Relaxed structures: CdMg4O5

Shear strain was applied to CdMg4O5 between [001] and [100]. The strain is the decrease of the right angle between them, in hundredths of a radian. Indices refer to the conventional cell of the ordered crystal (I-4m2). Only the atoms relaxed in the strained cells.

CdMg4O5 (I-4m2), +2.25% shear strain between [001] and [100], relaxed in r2SCAN (our DFT code):
{"group": "Cm", "cell": {"a": 23.604, "b": 3.286, "c": 3.287, "beta": 96.71}, "sites": [["Cd", "2a", 0.5, 0.5, 0.0145], ["Mg", "2a", 0.1079, 0.5, 0.616], ["Mg", "2a", 0.2027, 0, 0.2058], ["Mg", "2a", 0.2973, 0.5, 0.7956], ["Mg", "2a", 0.3921, 0, 0.3856], ["O", "2a", 0.0614, 0, 0.5656], ["O", "2a", 0.1554, 0.5, 0.1573], ["O", "2a", 0.25, 0, 0.7471], ["O", "2a", 0.3446, 0.5, 0.3369], ["O", "2a", 0.4386, 0, 0.9256]]}

CdMg4O5 (I-4m2), +2.25% shear strain between [001] and [100], relaxed in PBEsol (our DFT code):
{"group": "Cm", "cell": {"a": 23.547, "b": 3.296, "c": 3.296, "beta": 96.76}, "sites": [["Cd", "2a", 0.5, 0.5, 0.013], ["Mg", "2a", 0.1073, 0.5, 0.6152], ["Mg", "2a", 0.2025, 0, 0.2058], ["Mg", "2a", 0.2975, 0.5, 0.7964], ["Mg", "2a", 0.3926, 0, 0.3871], ["O", "2a", 0.0609, 0, 0.5637], ["O", "2a", 0.155, 0.5, 0.1565], ["O", "2a", 0.25, 0, 0.7472], ["O", "2a", 0.345, 0.5, 0.3378], ["O", "2a", 0.4392, 0, 0.9272]]}

CdMg4O5 (I-4m2), +2.25% shear strain between [001] and [100], relaxed in LDA (SIESTA):
{"group": "Cm", "cell": {"a": 23.412, "b": 3.279, "c": 3.279, "beta": 96.76}, "sites": [["Cd", "2a", 0.5, 0.5, 0.0128], ["Mg", "2a", 0.1073, 0.5, 0.6154], ["Mg", "2a", 0.2025, 0, 0.2061], ["Mg", "2a", 0.2974, 0.5, 0.7965], ["Mg", "2a", 0.3927, 0, 0.3872], ["O", "2a", 0.0608, 0, 0.5631], ["O", "2a", 0.1551, 0.5, 0.1566], ["O", "2a", 0.25, 0, 0.7472], ["O", "2a", 0.3449, 0.5, 0.3378], ["O", "2a", 0.4393, 0, 0.9273]]}

CdMg4O5 (I-4m2), +4.5% shear strain between [001] and [100], relaxed in r2SCAN (our DFT code):
{"group": "Cm", "cell": {"a": 23.535, "b": 3.286, "c": 3.287, "beta": 95.44}, "sites": [["Cd", "2a", 0.4998, 0.5, 0.0283], ["Mg", "2a", 0.1078, 0.5, 0.6239], ["Mg", "2a", 0.2026, 0, 0.209], ["Mg", "2a", 0.2973, 0.5, 0.7941], ["Mg", "2a", 0.3922, 0, 0.3794], ["O", "2a", 0.0614, 0, 0.5693], ["O", "2a", 0.1553, 0.5, 0.159], ["O", "2a", 0.25, 0, 0.7443], ["O", "2a", 0.3447, 0.5, 0.3294], ["O", "2a", 0.4389, 0, 0.9133]]}

CdMg4O5 (I-4m2), +4.5% shear strain between [001] and [100], relaxed in PBEsol (our DFT code):
{"group": "Cm", "cell": {"a": 23.478, "b": 3.296, "c": 3.297, "beta": 95.49}, "sites": [["Cd", "2a", 0.4999, 0.5, 0.0254], ["Mg", "2a", 0.1072, 0.5, 0.6228], ["Mg", "2a", 0.2025, 0, 0.2091], ["Mg", "2a", 0.2975, 0.5, 0.7955], ["Mg", "2a", 0.3927, 0, 0.3819], ["O", "2a", 0.0608, 0, 0.5662], ["O", "2a", 0.155, 0.5, 0.1579], ["O", "2a", 0.25, 0, 0.7445], ["O", "2a", 0.345, 0.5, 0.3309], ["O", "2a", 0.4394, 0, 0.9159]]}

CdMg4O5 (I-4m2), +4.5% shear strain between [001] and [100], relaxed in LDA (SIESTA):
{"group": "Cm", "cell": {"a": 23.343, "b": 3.279, "c": 3.28, "beta": 95.49}, "sites": [["Cd", "2a", 0.4999, 0.5, 0.0253], ["Mg", "2a", 0.1072, 0.5, 0.6232], ["Mg", "2a", 0.2025, 0, 0.2095], ["Mg", "2a", 0.2974, 0.5, 0.7957], ["Mg", "2a", 0.3927, 0, 0.382], ["O", "2a", 0.0607, 0, 0.5653], ["O", "2a", 0.155, 0.5, 0.1579], ["O", "2a", 0.25, 0, 0.7444], ["O", "2a", 0.345, 0.5, 0.3308], ["O", "2a", 0.4395, 0, 0.916]]}

CdMg4O5 (I-4m2), +6.75% shear strain between [001] and [100], relaxed in r2SCAN (our DFT code):
{"group": "Cm", "cell": {"a": 23.469, "b": 3.286, "c": 3.288, "beta": 94.17}, "sites": [["Cd", "2a", 0.4996, 0.5, 0.0411], ["Mg", "2a", 0.1076, 0.5, 0.6316], ["Mg", "2a", 0.2025, 0, 0.2121], ["Mg", "2a", 0.2973, 0.5, 0.7929], ["Mg", "2a", 0.3923, 0, 0.3738], ["O", "2a", 0.0612, 0, 0.5726], ["O", "2a", 0.1553, 0.5, 0.1606], ["O", "2a", 0.2501, 0, 0.7415], ["O", "2a", 0.3448, 0.5, 0.3223], ["O", "2a", 0.4393, 0, 0.9016]]}

CdMg4O5 (I-4m2), +6.75% shear strain between [001] and [100], relaxed in PBEsol (our DFT code):
{"group": "Cm", "cell": {"a": 23.412, "b": 3.296, "c": 3.298, "beta": 94.21}, "sites": [["Cd", "2a", 0.4997, 0.5, 0.0372], ["Mg", "2a", 0.1071, 0.5, 0.6302], ["Mg", "2a", 0.2024, 0, 0.2124], ["Mg", "2a", 0.2975, 0.5, 0.7947], ["Mg", "2a", 0.3928, 0, 0.377], ["O", "2a", 0.0607, 0, 0.5683], ["O", "2a", 0.155, 0.5, 0.1592], ["O", "2a", 0.2501, 0, 0.7418], ["O", "2a", 0.3452, 0.5, 0.3242], ["O", "2a", 0.4398, 0, 0.905]]}

CdMg4O5 (I-4m2), +6.75% shear strain between [001] and [100], relaxed in LDA (SIESTA):
{"group": "Cm", "cell": {"a": 23.277, "b": 3.279, "c": 3.281, "beta": 94.22}, "sites": [["Cd", "2a", 0.4997, 0.5, 0.0369], ["Mg", "2a", 0.107, 0.5, 0.6308], ["Mg", "2a", 0.2024, 0, 0.213], ["Mg", "2a", 0.2974, 0.5, 0.7951], ["Mg", "2a", 0.3928, 0, 0.3772], ["O", "2a", 0.0606, 0, 0.5669], ["O", "2a", 0.155, 0.5, 0.1592], ["O", "2a", 0.2501, 0, 0.7418], ["O", "2a", 0.3451, 0.5, 0.3241], ["O", "2a", 0.4399, 0, 0.9052]]}
